Relaxed crystal structures

MgRhB4 (Cmmm), relaxed in r2SCAN:
{"group": "Cmmm", "cell": {"a": 7.231, "b": 9.179, "c": 3.394}, "sites": [["Mg", "4i", 0, 0.3022, 0], ["Rh", "4g", 0.1906, 0, 0], ["B", "4h", 0.381, 0, 0.5], ["B", "8q", 0.2208, 0.161, 0.5], ["B", "4j", 0, 0.0941, 0.5]]}

Mg2RhB6 (Pmma), relaxed in r2SCAN:
{"group": "Pmma", "cell": {"a": 5.989, "b": 3.418, "c": 8.222}, "sites": [["Mg", "2e", 0.25, 0, 0.8621], ["Mg", "2c", 0, 0, 0.5], ["Rh", "2e", 0.25, 0, 0.2149], ["B", "4j", 0.0917, 0.5, 0.08], ["B", "4j", 0.0111, 0.5, 0.285], ["B", "2f", 0.25, 0.5, 0.4048], ["B", "2f", 0.25, 0.5, 0.6235]]}

Mg2RhB6 (Cmmm), relaxed in r2SCAN:
{"group": "Cmmm", "cell": {"a": 16.551, "b": 5.934, "c": 3.43}, "sites": [["Mg", "4g", 0.3153, 0, 0], ["Mg", "4i", 0, 0.256, 0], ["Rh", "4g", 0.1406, 0, 0], ["B", "8q", 0.2089, 0.1595, 0.5], ["B", "8q", 0.1077, 0.2438, 0.5], ["B", "4h", 0.0514, 0, 0.5], ["B", "4h", 0.4455, 0, 0.5]]}

Mg3Rh2B10 (Cmmm), relaxed in r2SCAN:
{"group": "Cmmm", "cell": {"a": 4.856, "b": 17.169, "c": 3.435}, "sites": [["Mg", "2b", 0.5, 0, 0], ["Mg", "4i", 0, 0.3006, 0], ["Rh", "4i", 0, 0.1336, 0], ["B", "4j", 0, 0.049, 0.5], ["B", "8q", 0.3054, 0.109, 0.5], ["B", "8q", 0.1702, 0.2049, 0.5]]}

MgB4 (C2/m), relaxed in r2SCAN:
{"group": "I2/m", "cell": {"a": 5.444, "b": 4.374, "c": 7.848, "beta": 107.79}, "sites": [["Mg", "4i", 0.7342, 0, 0.387], ["B", "4i", 0.4584, 0, 0.097], ["B", "4i", 0.1286, 0, 0.1016], ["B", "8j", 0.3548, 0.3089, 0.1871]]}

Mg2RhB6 (C2/m), relaxed in r2SCAN:
{"group": "I2/m", "cell": {"a": 5.465, "b": 4.462, "c": 7.709, "beta": 112.7}, "sites": [["Mg", "4i", 0.7319, 0, 0.3841], ["Rh", "2a", 0, 0, 0], ["B", "4i", 0.4391, 0, 0.084], ["B", "8j", 0.3525, 0.3098, 0.187]]}

MgB5 (C2/m), relaxed in r2SCAN:
{"group": "C2/m", "cell": {"a": 7.009, "b": 9.016, "c": 4.598, "beta": 127.67}, "sites": [["Mg", "4f", 0.25, 0.25, 0.5], ["B", "4g", 0, 0.0937, 0], ["B", "8j", 0.2322, 0.1591, 0.0158], ["B", "4i", 0.3868, 0, 0.0118], ["B", "4i", 0.0746, 0, 0.742]]}

Mg3B10 (C2/m), relaxed in r2SCAN:
{"group": "C2/m", "cell": {"a": 7.067, "b": 9.189, "c": 4.66, "beta": 124.73}, "sites": [["Mg", "4f", 0.25, 0.25, 0.5], ["Mg", "2d", 0.5, 0, 0.5], ["B", "4g", 0, 0.0932, 0], ["B", "8j", 0.2344, 0.1571, 0.021], ["B", "4i", 0.3727, 0, 0.9725], ["B", "4i", 0.074, 0, 0.7313]]}

Mg3B16 (Pm), relaxed in r2SCAN:
{"group": "Pm", "cell": {"a": 5.555, "b": 4.386, "c": 7.283, "beta": 89.09}, "sites": [["Mg", "1a", 0.4573, 0, 0.62], ["Mg", "1a", 0.9572, 0, 0.8739], ["Mg", "1b", 0.0145, 0.5, 0.1566], ["B", "1a", 0.251, 0, 0.346], ["B", "1a", 0.7515, 0, 0.1661], ["B", "1b", 0.2058, 0.5, 0.8578], ["B", "1b", 0.7166, 0.5, 0.6669], ["B", "1a", 0.9186, 0, 0.3663], ["B", "1a", 0.4283, 0, 0.1549], ["B", "1b", 0.5304, 0.5, 0.8567], ["B", "1b", 0.0483, 0.5, 0.6536], ["B", "2c", 0.1127, 0.3056, 0.4414], ["B", "2c", 0.6141, 0.3025, 0.0656], ["B", "2c", 0.3539, 0.1918, 0.9413], ["B", "2c", 0.8659, 0.19, 0.5814]]}

MgRh3B4 (P63/m), relaxed in r2SCAN:
{"group": "P6_3/m", "cell": {"a": 7.701, "c": 3.22}, "sites": [["Mg", "2c", "1/3", "2/3", 0.25], ["Rh", "6h", 0.3343, 0.2475, 0.25], ["B", "6h", 0.4573, 0.0422, 0.25], ["B", "2b", 0, 0, 0]]}
